Relaxed structures from a DFT study of an adlayer of atomic Si on Si-terminated IrSi(011) (axes b < a < c)

They can include metastable forms and reference structures, such as a clean host or a free molecule. Learned potentials proposed many of the starting structures, and made any amorphous part.

A slab (Ir48Si74), relaxed in rev-vdW-DF2 with the first 48 atoms held:
122
Lattice="13.176 0 0 -5.5698 11.9409 0 0 0 22.5" pbc="T T F"
Si 6.923 2.416 6
Si -0.296 2.818 6
Si 2.237 5.401 6
Si 8.194 5.803 6
Si -2.449 8.386 6
Si 3.507 8.788 6
Si 6.04 11.371 6
Si -1.179 11.774 6
Ir 0.398 0.6 6.788
Ir 4.62 2.107 6.788
Ir 8.888 3.585 6.788
Ir -0.066 5.092 6.788
Ir 4.201 6.571 6.788
Ir 8.423 8.078 6.788
Ir -0.485 9.556 6.788
Ir 3.737 11.063 6.788
Ir 6.696 0.194 7.05
Ir 10.963 1.672 7.05
Ir 2.009 3.179 7.05
Ir 6.277 4.657 7.05
Ir -2.677 6.164 7.05
Ir 1.59 7.643 7.05
Ir 5.812 9.15 7.05
Ir -3.096 10.628 7.05
Si 2.703 0.961 7.837
Si 8.66 1.364 7.837
Si 11.193 3.947 7.837
Si 3.973 4.349 7.837
Si 6.506 6.932 7.837
Si -0.713 7.334 7.837
Si 1.82 9.917 7.837
Si 7.777 10.319 7.837
Si 12.434 0.724 8.916
Si 5.215 1.126 8.916
Si 7.747 3.709 8.916
Si 0.528 4.111 8.916
Si 3.061 6.694 8.916
Si 9.018 7.096 8.916
Si -1.625 9.68 8.916
Si 4.331 10.082 8.916
Ir 10.131 0.415 9.704
Ir 1.222 1.894 9.704
Ir 5.444 3.401 9.704
Ir 9.712 4.879 9.704
Ir 0.758 6.386 9.704
Ir 5.025 7.864 9.704
Ir -3.929 9.371 9.704
Ir 0.339 10.849 9.704
Ir -2.276 11.91 9.942
Ir 7.541 1.543 9.99
Ir -1.365 2.986 10.007
Ir 2.854 4.485 10.005
Ir 7.125 5.975 9.953
Ir -1.846 7.49 9.991
Ir 2.435 8.963 9.985
Ir 6.655 10.476 10.041
Si 9.535 2.648 10.728
Si -1.213 5.284 10.695
Si 4.856 5.625 10.708
Si 7.306 8.255 10.711
Si 0.127 8.634 10.695
Si 2.618 11.265 10.665
Si -4.524 11.599 10.741
Si 3.519 2.236 10.77
Si 0.08 1.968 11.839
Si 8.567 4.983 11.82
Si 1.341 5.313 11.777
Si 3.874 7.956 11.804
Si -3.345 8.388 11.821
Si -0.837 10.966 11.803
Si 5.997 2.438 11.859
Si 5.143 11.352 11.863
Ir 6.713 0.171 12.522
Ir 1.552 7.654 12.533
Ir 6.246 4.737 12.608
Ir 10.918 1.686 12.681
Ir 2.088 3.125 12.672
Ir -0.584 4.133 12.714
Ir -2.634 6.145 12.69
Ir 5.791 9.117 12.72
Ir 3.175 10.128 12.706
Ir -3.09 10.667 12.732
Ir 8.252 2.737 12.778
Ir 3.567 5.667 12.799
Ir 7.89 7.183 12.795
Ir 7.422 11.68 12.846
Ir 4.154 1.228 12.896
Ir -1.062 8.7 12.853
Si -0.382 6.478 13.467
Si 5.476 6.907 13.544
Si 8.976 0.496 13.585
Si 1.777 0.981 13.601
Si 10.304 3.879 13.583
Si 8.172 9.447 13.59
Si 0.948 9.877 13.552
Si 4.439 3.523 13.723
Si 1.907 6.491 14.581
Si 5.744 0.21 14.732
Si 0.363 4.614 14.947
Si 7.008 5.587 14.881
Si -2.482 9.647 14.907
Si 10.968 1.755 15.116
Si 8.138 3.607 15.1
Si 8.757 7.123 15.06
Si 5.209 8.981 15.085
Si -2.144 11.917 15.114
Si -0.229 0.57 15.203
Si 2.178 3.191 15.161
Si -2.495 5.891 15.174
Si 3.214 10.189 15.187
Si -0.457 8.507 15.333
Si 3.844 5.659 15.449
Si 7.411 1.523 15.562
Si 7.018 10.299 15.595
Si 9.333 0.342 16.15
Si 4.335 3.484 16.115
Si 0.984 10.209 16.057
Si 10.229 3.765 16.167
Si 1.741 1.176 16.303
Si 5.58 6.946 16.256
Si 8.894 9.061 16.323
Si -0.532 6.362 16.352

A slab (Ir48Si76), relaxed in rev-vdW-DF2 with the first 48 atoms held:
124
Lattice="13.176 0 0 -5.5698 11.9409 0 0 0 22.5" pbc="T T F"
Si 6.923 2.416 6
Si -0.296 2.818 6
Si 2.237 5.401 6
Si 8.194 5.803 6
Si -2.449 8.386 6
Si 3.507 8.788 6
Si 6.04 11.371 6
Si -1.179 11.774 6
Ir 0.398 0.6 6.788
Ir 4.62 2.107 6.788
Ir 8.888 3.585 6.788
Ir -0.066 5.092 6.788
Ir 4.201 6.571 6.788
Ir 8.423 8.078 6.788
Ir -0.485 9.556 6.788
Ir 3.737 11.063 6.788
Ir 6.696 0.194 7.05
Ir 10.963 1.672 7.05
Ir 2.009 3.179 7.05
Ir 6.277 4.657 7.05
Ir -2.677 6.164 7.05
Ir 1.59 7.643 7.05
Ir 5.812 9.15 7.05
Ir -3.096 10.628 7.05
Si 2.703 0.961 7.837
Si 8.66 1.364 7.837
Si 11.193 3.947 7.837
Si 3.973 4.349 7.837
Si 6.506 6.932 7.837
Si -0.713 7.334 7.837
Si 1.82 9.917 7.837
Si 7.777 10.319 7.837
Si 12.434 0.724 8.916
Si 5.215 1.126 8.916
Si 7.747 3.709 8.916
Si 0.528 4.111 8.916
Si 3.061 6.694 8.916
Si 9.018 7.096 8.916
Si -1.625 9.68 8.916
Si 4.331 10.082 8.916
Ir 10.131 0.415 9.704
Ir 1.222 1.894 9.704
Ir 5.444 3.401 9.704
Ir 9.712 4.879 9.704
Ir 0.758 6.386 9.704
Ir 5.025 7.864 9.704
Ir -3.929 9.371 9.704
Ir 0.339 10.849 9.704
Ir 7.54 1.5 9.943
Ir 2.853 4.485 9.942
Ir -1.833 7.47 9.942
Ir 6.657 10.456 9.942
Ir 3.309 0.025 9.978
Ir -1.377 3.01 9.98
Ir 7.112 5.994 9.978
Ir 2.426 8.981 9.979
Si 3.533 2.292 10.788
Si 9.494 2.668 10.804
Si -1.154 5.277 10.788
Si 4.806 5.652 10.805
Si 7.336 8.261 10.789
Si 0.12 8.638 10.803
Si 2.649 11.248 10.788
Si -4.566 11.623 10.804
Si 0.178 2.175 11.833
Si 6.161 2.575 11.825
Si 8.667 5.159 11.833
Si 1.475 5.559 11.824
Si 3.982 8.145 11.832
Si -3.213 8.545 11.825
Si -0.705 11.13 11.833
Si 5.278 11.531 11.825
Ir 6.863 0.415 12.698
Ir 11.078 1.854 12.682
Ir 2.176 3.401 12.698
Ir 6.391 4.84 12.68
Ir -2.511 6.386 12.697
Ir 1.705 7.824 12.678
Ir 5.98 9.372 12.697
Ir -2.98 10.809 12.679
Ir 4.228 1.41 13.019
Ir -0.46 4.393 13.02
Ir 8.03 7.38 13.022
Ir 3.344 10.364 13.019
Ir 8.431 2.916 13.055
Ir 3.746 5.903 13.057
Ir -0.94 8.887 13.054
Ir 7.55 11.873 13.054
Si 1.96 1.121 13.498
Si 10.448 4.106 13.502
Si 5.763 7.092 13.501
Si 1.077 10.076 13.499
Si 9.195 0.688 13.688
Si 4.509 3.674 13.688
Si -0.177 6.659 13.684
Si 8.313 9.645 13.685
Si 5.548 0.326 14.829
Si 0.864 3.312 14.829
Si 9.354 6.296 14.828
Si 4.667 9.282 14.827
Si 11.354 1.226 15.016
Si 6.667 4.214 15.015
Si 1.985 7.198 15.011
Si -2.702 10.181 15.011
Si 7.327 1.849 15.098
Si 2.644 4.837 15.101
Si -2.043 7.821 15.098
Si 6.445 10.807 15.096
Si 0.647 1.004 15.483
Si 9.128 3.989 15.484
Si 4.45 6.977 15.486
Si -0.237 9.96 15.483
Si 3.613 1.405 15.653
Si -1.068 4.392 15.657
Si 7.423 7.375 15.657
Si 2.733 10.361 15.654
Si 9.056 0.682 16.218
Si 4.372 3.665 16.219
Si -0.311 6.654 16.213
Si 8.174 9.637 16.212
Si 10.651 2.728 16.863
Si 5.973 5.714 16.866
Si 1.281 8.691 16.863
Si -3.408 11.673 16.863

A slab (Ir48Si76), relaxed in rev-vdW-DF2 with the first 48 atoms held:
124
Lattice="13.176 0 0 -5.5698 11.9409 0 0 0 22.5" pbc="T T F"
Si 6.923 2.416 6
Si -0.296 2.818 6
Si 2.237 5.401 6
Si 8.194 5.803 6
Si -2.449 8.386 6
Si 3.507 8.788 6
Si 6.04 11.371 6
Si -1.179 11.774 6
Ir 0.398 0.6 6.788
Ir 4.62 2.107 6.788
Ir 8.888 3.585 6.788
Ir -0.066 5.092 6.788
Ir 4.201 6.571 6.788
Ir 8.423 8.078 6.788
Ir -0.485 9.556 6.788
Ir 3.737 11.063 6.788
Ir 6.696 0.194 7.05
Ir 10.963 1.672 7.05
Ir 2.009 3.179 7.05
Ir 6.277 4.657 7.05
Ir -2.677 6.164 7.05
Ir 1.59 7.643 7.05
Ir 5.812 9.15 7.05
Ir -3.096 10.628 7.05
Si 2.703 0.961 7.837
Si 8.66 1.364 7.837
Si 11.193 3.947 7.837
Si 3.973 4.349 7.837
Si 6.506 6.932 7.837
Si -0.713 7.334 7.837
Si 1.82 9.917 7.837
Si 7.777 10.319 7.837
Si 12.434 0.724 8.916
Si 5.215 1.126 8.916
Si 7.747 3.709 8.916
Si 0.528 4.111 8.916
Si 3.061 6.694 8.916
Si 9.018 7.096 8.916
Si -1.625 9.68 8.916
Si 4.331 10.082 8.916
Ir 10.131 0.415 9.704
Ir 1.222 1.894 9.704
Ir 5.444 3.401 9.704
Ir 9.712 4.879 9.704
Ir 0.758 6.386 9.704
Ir 5.025 7.864 9.704
Ir -3.929 9.371 9.704
Ir 0.339 10.849 9.704
Ir 3.325 0.002 9.942
Ir 2.428 8.957 9.911
Ir -1.373 2.988 9.976
Ir 2.837 4.495 10
Ir 7.127 5.967 10.034
Ir -1.853 7.481 9.999
Ir 6.641 10.475 9.97
Ir 7.523 1.498 10.052
Si 0.156 8.637 10.639
Si 3.484 2.282 10.729
Si 9.553 2.623 10.746
Si 4.869 5.613 10.698
Si 7.315 8.261 10.722
Si -4.513 11.607 10.66
Si -1.207 5.261 10.769
Si 2.611 11.21 10.794
Si 0.056 2.023 11.815
Si 6.016 2.389 11.849
Si 1.289 5.338 11.843
Si 3.852 7.97 11.762
Si -0.782 10.955 11.806
Si 5.055 11.396 11.812
Si 8.547 4.957 11.858
Si -3.415 8.34 11.868
Ir 1.554 7.713 12.464
Ir 5.795 9.117 12.583
Ir -3.181 10.662 12.575
Ir 10.949 1.714 12.749
Ir 2.025 3.115 12.717
Ir 3.539 5.673 12.664
Ir -2.645 6.093 12.698
Ir -1.164 8.643 12.661
Ir 7.32 11.646 12.661
Ir 4.057 1.129 12.782
Ir 8.253 2.674 12.769
Ir -0.572 4.181 12.889
Ir 6.249 4.662 12.866
Ir 7.889 7.182 12.859
Ir 6.739 0.175 12.962
Ir 3.229 10.172 12.956
Si 4.231 3.485 13.528
Si 0.772 9.833 13.548
Si 1.608 0.909 13.581
Si 10.18 3.907 13.622
Si -0.292 6.571 13.551
Si 5.478 6.949 13.591
Si 8.071 9.561 13.603
Si 9.044 0.568 13.805
Si 4.994 10.063 14.63
Si 2.526 8.435 14.652
Si -2.151 11.449 14.74
Si 11.807 0.221 14.782
Si 5.346 1.19 14.793
Si 7.19 5.66 14.957
Si 3.352 6.259 14.984
Si -1.327 9.254 14.993
Si 11.764 2.609 15.077
Si 0.373 4.17 15.146
Si 8.883 7.245 15.134
Si 8.277 2.802 15.244
Si -2.435 5.937 15.167
Si 2.494 3.237 15.336
Si 5.966 3.53 15.3
Si 1.507 11.761 15.532
Si -0.235 6.362 15.876
Si 2.035 0.916 15.975
Si 8.021 9.267 15.978
Si 0.98 9.518 16.033
Si 5.459 6.745 16.149
Si 10.101 3.914 16.213
Si 9.09 0.756 16.255
Si 5.705 9.042 16.638
Si 7.729 11.649 16.583
Si 4.251 4.629 16.665
Si -0.79 8.349 17.156
Si 7.263 10.001 18.215

A slab (Ir48Si76), relaxed in rev-vdW-DF2 with the first 48 atoms held:
124
Lattice="13.176 0 0 -5.5698 11.9409 0 0 0 22.5" pbc="T T F"
Si 6.923 2.416 6
Si -0.296 2.818 6
Si 2.237 5.401 6
Si 8.194 5.803 6
Si -2.449 8.386 6
Si 3.507 8.788 6
Si 6.04 11.371 6
Si -1.179 11.774 6
Ir 0.398 0.6 6.788
Ir 4.62 2.107 6.788
Ir 8.888 3.585 6.788
Ir -0.066 5.092 6.788
Ir 4.201 6.571 6.788
Ir 8.423 8.078 6.788
Ir -0.485 9.556 6.788
Ir 3.737 11.063 6.788
Ir 6.696 0.194 7.05
Ir 10.963 1.672 7.05
Ir 2.009 3.179 7.05
Ir 6.277 4.657 7.05
Ir -2.677 6.164 7.05
Ir 1.59 7.643 7.05
Ir 5.812 9.15 7.05
Ir -3.096 10.628 7.05
Si 2.703 0.961 7.837
Si 8.66 1.364 7.837
Si 11.193 3.947 7.837
Si 3.973 4.349 7.837
Si 6.506 6.932 7.837
Si -0.713 7.334 7.837
Si 1.82 9.917 7.837
Si 7.777 10.319 7.837
Si 12.434 0.724 8.916
Si 5.215 1.126 8.916
Si 7.747 3.709 8.916
Si 0.528 4.111 8.916
Si 3.061 6.694 8.916
Si 9.018 7.096 8.916
Si -1.625 9.68 8.916
Si 4.331 10.082 8.916
Ir 10.131 0.415 9.704
Ir 1.222 1.894 9.704
Ir 5.444 3.401 9.704
Ir 9.712 4.879 9.704
Ir 0.758 6.386 9.704
Ir 5.025 7.864 9.704
Ir -3.929 9.371 9.704
Ir 0.339 10.849 9.704
Ir -1.371 2.968 10.005
Ir 7.119 5.953 10.004
Ir 2.432 8.938 10.003
Ir -2.254 11.923 10.003
Ir 7.543 1.542 10.063
Ir 2.856 4.528 10.064
Ir -1.83 7.513 10.065
Ir 6.66 10.498 10.065
Si 3.49 2.296 10.689
Si -1.197 5.282 10.69
Si 7.293 8.267 10.69
Si 2.607 11.251 10.689
Si 9.568 2.647 10.759
Si 4.882 5.633 10.758
Si 0.196 8.618 10.761
Si -4.49 11.602 10.762
Si 0.131 2.062 11.843
Si 6.033 2.514 11.843
Si 8.62 5.047 11.842
Si 1.345 5.5 11.845
Si 3.936 8.034 11.843
Si -3.34 8.486 11.844
Si -0.751 11.018 11.843
Si 5.15 11.471 11.845
Ir 4.074 1.258 12.748
Ir -0.614 4.244 12.75
Ir 7.877 7.229 12.749
Ir 3.191 10.213 12.749
Ir 8.278 2.787 12.773
Ir 3.591 5.773 12.773
Ir -1.095 8.758 12.775
Ir 7.395 11.745 12.776
Ir 6.71 0.286 12.914
Ir 10.981 1.783 12.94
Ir 2.022 3.272 12.913
Ir 6.295 4.767 12.937
Ir -2.665 6.257 12.916
Ir 1.607 7.753 12.936
Ir 5.828 9.243 12.92
Ir -3.077 10.74 12.938
Si 8.975 0.573 13.495
Si 4.288 3.558 13.492
Si -0.399 6.544 13.496
Si 8.094 9.53 13.494
Si 1.75 1.025 13.679
Si 10.238 4.009 13.676
Si 5.551 6.993 13.674
Si 0.865 9.98 13.676
Si 5.484 1.332 14.801
Si 0.795 4.32 14.8
Si 9.284 7.304 14.802
Si 4.595 10.292 14.802
Si -1.014 2.772 15.005
Si 7.474 5.756 15.001
Si 2.786 8.742 15.001
Si -1.899 11.73 15.006
Si 8.249 3.442 15.148
Si 3.559 6.429 15.145
Si -1.128 9.414 15.149
Si 12.94 0.458 15.154
Si 10.462 0.697 15.345
Si 5.773 3.681 15.344
Si 1.085 6.667 15.347
Si -3.598 9.652 15.346
Si 7.385 0.25 15.625
Si 2.698 3.236 15.614
Si -1.993 6.22 15.62
Si 6.492 9.203 15.622
Si 2.034 0.976 16.23
Si 10.523 3.957 16.225
Si 5.832 6.938 16.22
Si 1.147 9.927 16.223
Si 8.95 1.833 16.845
Si 4.26 4.817 16.842
Si -0.43 7.796 16.845
Si 8.051 10.772 16.843

A slab (Ir48Si76), relaxed in rev-vdW-DF2 with the first 48 atoms held:
124
Lattice="13.176 0 0 -5.5698 11.9409 0 0 0 22.5" pbc="T T F"
Si 6.923 2.416 6
Si -0.296 2.818 6
Si 2.237 5.401 6
Si 8.194 5.803 6
Si -2.449 8.386 6
Si 3.507 8.788 6
Si 6.04 11.371 6
Si -1.179 11.774 6
Ir 0.398 0.6 6.788
Ir 4.62 2.107 6.788
Ir 8.888 3.585 6.788
Ir -0.066 5.092 6.788
Ir 4.201 6.571 6.788
Ir 8.423 8.078 6.788
Ir -0.485 9.556 6.788
Ir 3.737 11.063 6.788
Ir 6.696 0.194 7.05
Ir 10.963 1.672 7.05
Ir 2.009 3.179 7.05
Ir 6.277 4.657 7.05
Ir -2.677 6.164 7.05
Ir 1.59 7.643 7.05
Ir 5.812 9.15 7.05
Ir -3.096 10.628 7.05
Si 2.703 0.961 7.837
Si 8.66 1.364 7.837
Si 11.193 3.947 7.837
Si 3.973 4.349 7.837
Si 6.506 6.932 7.837
Si -0.713 7.334 7.837
Si 1.82 9.917 7.837
Si 7.777 10.319 7.837
Si 12.434 0.724 8.916
Si 5.215 1.126 8.916
Si 7.747 3.709 8.916
Si 0.528 4.111 8.916
Si 3.061 6.694 8.916
Si 9.018 7.096 8.916
Si -1.625 9.68 8.916
Si 4.331 10.082 8.916
Ir 10.131 0.415 9.704
Ir 1.222 1.894 9.704
Ir 5.444 3.401 9.704
Ir 9.712 4.879 9.704
Ir 0.758 6.386 9.704
Ir 5.025 7.864 9.704
Ir -3.929 9.371 9.704
Ir 0.339 10.849 9.704
Ir 7.534 1.518 9.964
Ir -1.36 2.999 10.014
Ir 2.84 4.477 9.967
Ir 7.122 5.981 10.016
Ir -1.837 7.488 10.015
Ir 2.435 8.96 10.005
Ir 6.643 10.474 9.951
Ir -2.276 11.929 9.974
Si 3.528 2.252 10.744
Si 9.538 2.647 10.702
Si -1.193 5.282 10.735
Si 4.835 5.625 10.72
Si 7.293 8.283 10.704
Si 0.146 8.634 10.722
Si 2.652 11.236 10.693
Si -4.557 11.597 10.768
Si 0.061 2.002 11.819
Si 6.037 2.447 11.814
Si 8.556 4.987 11.84
Si 1.34 5.41 11.794
Si 3.903 7.99 11.818
Si -3.357 8.385 11.839
Si -0.861 10.955 11.808
Si 5.17 11.44 11.846
Ir 6.692 0.108 12.518
Ir 2.037 3.171 12.626
Ir 5.844 9.216 12.629
Ir 10.93 1.766 12.715
Ir 8.262 2.72 12.741
Ir 6.274 4.731 12.718
Ir -2.699 6.165 12.651
Ir 1.611 7.685 12.681
Ir -3.134 10.691 12.71
Ir 3.594 5.704 12.76
Ir 7.851 7.196 12.78
Ir -1.083 8.722 12.814
Ir -0.603 4.259 12.879
Ir 3.239 10.232 12.87
Ir 7.414 11.747 12.912
Ir 4.156 1.308 12.967
Si 9.003 0.595 13.593
Si 4.439 3.558 13.648
Si 10.223 3.945 13.617
Si -0.317 6.54 13.618
Si 5.557 6.935 13.562
Si 8.159 9.426 13.598
Si 0.982 9.854 13.621
Si 1.871 0.909 13.651
Si 5.95 0.748 14.648
Si 0.696 3.082 14.636
Si 2.291 6.832 14.82
Si 4.636 9.405 14.804
Si 2.585 4.481 14.917
Si 9.902 6.156 14.998
Si -1.171 9.811 15.016
Si -0.27 0.937 15.133
Si 7.527 2.434 15.099
Si 6.575 10.593 15.11
Si 10.793 1.931 15.176
Si 6.334 4.413 15.168
Si -3.328 10.582 15.188
Si 7.827 7.169 15.289
Si 2.874 10.793 15.42
Si 3.709 1.455 15.52
Si -0.667 4.669 15.55
Si -1.512 7.614 15.593
Si 4.489 7.265 15.67
Si 8.201 9.296 16.237
Si 0.995 9.594 16.219
Si 8.953 0.981 16.311
Si 4.287 3.612 16.265
Si 10.312 4.095 16.259
Si 1.712 0.581 16.423
Si 0.443 6.617 16.364
Si -0.464 11.625 16.582
Si 6.268 6.147 16.799

A slab (Ir48Si76), relaxed in rev-vdW-DF2 with the first 48 atoms held:
124
Lattice="13.176 0 0 -5.5698 11.9409 0 0 0 22.5" pbc="T T F"
Si 6.923 2.416 6
Si -0.296 2.818 6
Si 2.237 5.401 6
Si 8.194 5.803 6
Si -2.449 8.386 6
Si 3.507 8.788 6
Si 6.04 11.371 6
Si -1.179 11.774 6
Ir 0.398 0.6 6.788
Ir 4.62 2.107 6.788
Ir 8.888 3.585 6.788
Ir -0.066 5.092 6.788
Ir 4.201 6.571 6.788
Ir 8.423 8.078 6.788
Ir -0.485 9.556 6.788
Ir 3.737 11.063 6.788
Ir 6.696 0.194 7.05
Ir 10.963 1.672 7.05
Ir 2.009 3.179 7.05
Ir 6.277 4.657 7.05
Ir -2.677 6.164 7.05
Ir 1.59 7.643 7.05
Ir 5.812 9.15 7.05
Ir -3.096 10.628 7.05
Si 2.703 0.961 7.837
Si 8.66 1.364 7.837
Si 11.193 3.947 7.837
Si 3.973 4.349 7.837
Si 6.506 6.932 7.837
Si -0.713 7.334 7.837
Si 1.82 9.917 7.837
Si 7.777 10.319 7.837
Si 12.434 0.724 8.916
Si 5.215 1.126 8.916
Si 7.747 3.709 8.916
Si 0.528 4.111 8.916
Si 3.061 6.694 8.916
Si 9.018 7.096 8.916
Si -1.625 9.68 8.916
Si 4.331 10.082 8.916
Ir 10.131 0.415 9.704
Ir 1.222 1.894 9.704
Ir 5.444 3.401 9.704
Ir 9.712 4.879 9.704
Ir 0.758 6.386 9.704
Ir 5.025 7.864 9.704
Ir -3.929 9.371 9.704
Ir 0.339 10.849 9.704
Ir 3.32 0.011 9.943
Ir -1.366 2.997 9.943
Ir 7.123 5.982 9.943
Ir 2.437 8.967 9.943
Ir 7.543 1.502 10.055
Ir 2.857 4.487 10.055
Ir -1.83 7.473 10.055
Ir 6.66 10.458 10.055
Si 9.55 2.672 10.71
Si 4.863 5.657 10.71
Si 0.177 8.643 10.71
Si -4.51 11.628 10.71
Si 3.515 2.246 10.859
Si -1.171 5.231 10.859
Si 7.319 8.216 10.859
Si 2.632 11.202 10.859
Si 0.137 2.135 11.839
Si 6.025 2.477 11.769
Si 8.627 5.12 11.839
Si 1.338 5.463 11.769
Si 3.941 8.106 11.839
Si -3.348 8.447 11.769
Si -0.746 11.091 11.839
Si 5.141 11.433 11.769
Ir 10.979 1.835 12.62
Ir 6.293 4.82 12.621
Ir 1.606 7.805 12.621
Ir -3.08 10.79 12.62
Ir 8.265 2.777 12.769
Ir 3.578 5.762 12.769
Ir -1.108 8.747 12.769
Ir 7.381 11.732 12.768
Ir 6.856 0.179 12.915
Ir 2.169 3.164 12.915
Ir -2.517 6.15 12.915
Ir 5.972 9.135 12.915
Ir 4.3 1.32 13.052
Ir -0.387 4.305 13.052
Ir 8.103 7.29 13.052
Ir 3.416 10.275 13.052
Si 1.723 0.973 13.636
Si 10.213 3.958 13.636
Si 5.526 6.943 13.636
Si 0.84 9.929 13.636
Si 9.118 0.741 13.844
Si 4.432 3.726 13.844
Si -0.254 6.711 13.844
Si 8.235 9.696 13.844
Si 6.324 2.052 14.315
Si 1.638 5.037 14.316
Si -3.049 8.023 14.315
Si 5.441 11.007 14.315
Si 11.764 2.556 14.888
Si 7.078 5.541 14.888
Si 2.391 8.526 14.888
Si -2.295 11.512 14.888
Si 12.714 0.452 15.163
Si 8.028 3.437 15.164
Si 3.342 6.422 15.164
Si -1.345 9.408 15.164
Si 2.076 2.841 15.563
Si -2.61 5.827 15.563
Si 5.88 8.812 15.563
Si 1.193 11.797 15.563
Si 4.715 1.179 15.854
Si 0.029 4.164 15.854
Si 8.518 7.149 15.854
Si 3.832 10.134 15.854
Si 1.599 0.552 16.307
Si 8.951 0.574 16.293
Si 10.089 3.537 16.307
Si 4.265 3.559 16.293
Si -0.422 6.545 16.293
Si 5.403 6.523 16.307
Si 0.716 9.507 16.308
Si 8.068 9.53 16.293

A slab (Ir48Si76), relaxed in rev-vdW-DF2 with the first 48 atoms held:
124
Lattice="13.176 0 0 -5.5698 11.9409 0 0 0 22.5" pbc="T T F"
Si 6.923 2.416 6
Si -0.296 2.818 6
Si 2.237 5.401 6
Si 8.194 5.803 6
Si -2.449 8.386 6
Si 3.507 8.788 6
Si 6.04 11.371 6
Si -1.179 11.774 6
Ir 0.398 0.6 6.788
Ir 4.62 2.107 6.788
Ir 8.888 3.585 6.788
Ir -0.066 5.092 6.788
Ir 4.201 6.571 6.788
Ir 8.423 8.078 6.788
Ir -0.485 9.556 6.788
Ir 3.737 11.063 6.788
Ir 6.696 0.194 7.05
Ir 10.963 1.672 7.05
Ir 2.009 3.179 7.05
Ir 6.277 4.657 7.05
Ir -2.677 6.164 7.05
Ir 1.59 7.643 7.05
Ir 5.812 9.15 7.05
Ir -3.096 10.628 7.05
Si 2.703 0.961 7.837
Si 8.66 1.364 7.837
Si 11.193 3.947 7.837
Si 3.973 4.349 7.837
Si 6.506 6.932 7.837
Si -0.713 7.334 7.837
Si 1.82 9.917 7.837
Si 7.777 10.319 7.837
Si 12.434 0.724 8.916
Si 5.215 1.126 8.916
Si 7.747 3.709 8.916
Si 0.528 4.111 8.916
Si 3.061 6.694 8.916
Si 9.018 7.096 8.916
Si -1.625 9.68 8.916
Si 4.331 10.082 8.916
Ir 10.131 0.415 9.704
Ir 1.222 1.894 9.704
Ir 5.444 3.401 9.704
Ir 9.712 4.879 9.704
Ir 0.758 6.386 9.704
Ir 5.025 7.864 9.704
Ir -3.929 9.371 9.704
Ir 0.339 10.849 9.704
Ir 3.329 0.007 9.962
Ir 7.524 1.502 9.982
Ir -1.358 2.992 9.962
Ir 2.837 4.487 9.982
Ir 7.132 5.978 9.962
Ir -1.849 7.473 9.982
Ir 2.446 8.963 9.962
Ir 6.64 10.458 9.982
Si 3.479 2.295 10.709
Si 9.501 2.658 10.694
Si -1.207 5.28 10.709
Si 4.815 5.643 10.694
Si 7.282 8.265 10.709
Si 0.128 8.629 10.694
Si 2.596 11.25 10.709
Si -4.558 11.614 10.694
Si 0.132 1.93 11.838
Si 6.04 2.295 11.833
Si 8.622 4.915 11.838
Si 1.354 5.279 11.833
Si 3.935 7.9 11.838
Si -3.333 8.265 11.834
Si -0.751 10.886 11.838
Si 5.157 11.25 11.833
Ir 10.921 1.627 12.441
Ir 6.234 4.612 12.442
Ir 1.548 7.598 12.442
Ir -3.139 10.583 12.442
Ir 6.78 0.115 12.732
Ir 4.113 1.078 12.688
Ir 2.093 3.1 12.733
Ir -0.573 4.063 12.688
Ir -2.593 6.085 12.732
Ir 7.917 7.048 12.688
Ir 5.897 9.07 12.733
Ir 3.23 10.033 12.688
Ir 8.311 2.688 12.873
Ir 3.625 5.674 12.874
Ir -1.062 8.659 12.873
Ir 7.428 11.644 12.874
Si 9.115 0.407 13.578
Si 1.84 0.822 13.619
Si 4.428 3.392 13.578
Si 10.329 3.807 13.619
Si -0.259 6.377 13.578
Si 5.643 6.792 13.619
Si 8.231 9.363 13.578
Si 0.957 9.777 13.619
Si 11.9 1.212 14.592
Si 7.213 4.197 14.593
Si 2.527 7.182 14.593
Si -2.159 10.168 14.593
Si 4.275 0.408 15.069
Si -0.411 3.393 15.068
Si 8.078 6.378 15.069
Si 3.392 9.363 15.068
Si 6.558 0.207 15.224
Si 1.871 3.192 15.225
Si -2.816 6.178 15.224
Si 5.674 9.163 15.225
Si 8.009 2.022 15.363
Si 3.323 5.007 15.363
Si -1.364 7.993 15.363
Si 7.125 10.978 15.363
Si 10.02 0.403 15.87
Si 5.332 3.387 15.872
Si 0.646 6.374 15.87
Si -4.04 9.359 15.871
Si 2.214 0.974 15.979
Si 10.705 3.96 15.978
Si 6.017 6.944 15.979
Si 1.331 9.93 15.979
Si 9.41 2.345 17.221
Si 4.723 5.33 17.221
Si 0.037 8.315 17.221
Si -4.65 11.3 17.221
